Computed properties of ScSb2S4Br (C2/m)

ScSb2S4Br was derived from ScBi2S4Br (C2/m; itself a constructed crystal) by replacing Bi by Sb.

Method
HSE06: hybrid DFT (our DFT code), gave the structure
r2SCAN: meta-GGA DFT (our DFT code), relaxed for itself
PET-MAD-S 1.6: machine-learned potential, relaxed for itself

Computing times, on virtual CPUs of a shared AMD EPYC server
Method | k-points | One run
HSE06 (our DFT code) | 4×4×4 | 60 s on 2 CPUs
r2SCAN (our DFT code) | 9×9×9 | 2.6 min on 1 CPU
revTPSS (VASP) | 9×9×9 | not given
DD-PBE0+SOC (our DFT code) | 5×5×5 | 2.2 min on 8 CPUs
PET-MAD-S 1.6 | n/a | under 1 s on 1 CPU
One run is the wall time to compute the 8-atom cell from scratch, at fixed geometry with those k-points, plus any analysis of its bands, orbitals and charges, which differs between methods. One run of DD-PBE0+SOC (our DFT code) leaves out the run for its permittivity. Semilocal runs correct the energies, forces and stresses of HSE06 (our DFT code) for a coarse k-mesh, and a single run's time leaves them out.

Spin-orbit coupling is left out of the properties listed below, though the crystal holds Sb. The formation energy's elemental references include the Br2 molecule and the S8 molecule. The HSE06 k-mesh is coarse, which can put its gap about 0.05 eV off.

Properties
Property | Method and value
Band gap (eV) | HSE06 gives 1.95, r2SCAN gives 1.55
Formation energy (eV/atom) | HSE06 gives −0.929, r2SCAN gives −0.996, PET-MAD-S 1.6 gives −1.000
Volume per atom (Å³) | HSE06 gives 25.23, r2SCAN gives 24.79, PET-MAD-S 1.6 gives 24.32
Bulk modulus (GPa) | PET-MAD-S 1.6 gives 33
Harmonic-mean hole mass (m_e) | r2SCAN gives 0.51
Shear modulus (GPa) | PET-MAD-S 1.6 gives 20

In HSE06 the gap is indirect. Local-orbital LDA in the program CP2K has no result, as it relaxes the crystal to another structure.

Stability
At 0 K, HSE06 finds no imaginary vibration at the zone centre.

Structure
The crystal is monoclinic (C2/m). Its primitive cell in fractional coordinates:
a, b, c = 3.73, 6.68, 8.764 Å; α, β, γ = 77.21°, 102.29°, 106.21°
S 0.8232 0.937 0.7093
S 0.1768 0.063 0.2907
S 0.6152 0.2819 0.9485
S 0.3848 0.7181 0.0515
Sc 0 0 0
Br 0.5 0.5 0.5
Sb 0.7875 0.3373 0.2377
Sb 0.2125 0.6627 0.7623

Sc has 6 S at 2.58 to 2.59 Å; Sb has 2 Br at 3.23 and 3 S at 2.55 to 2.56 Å.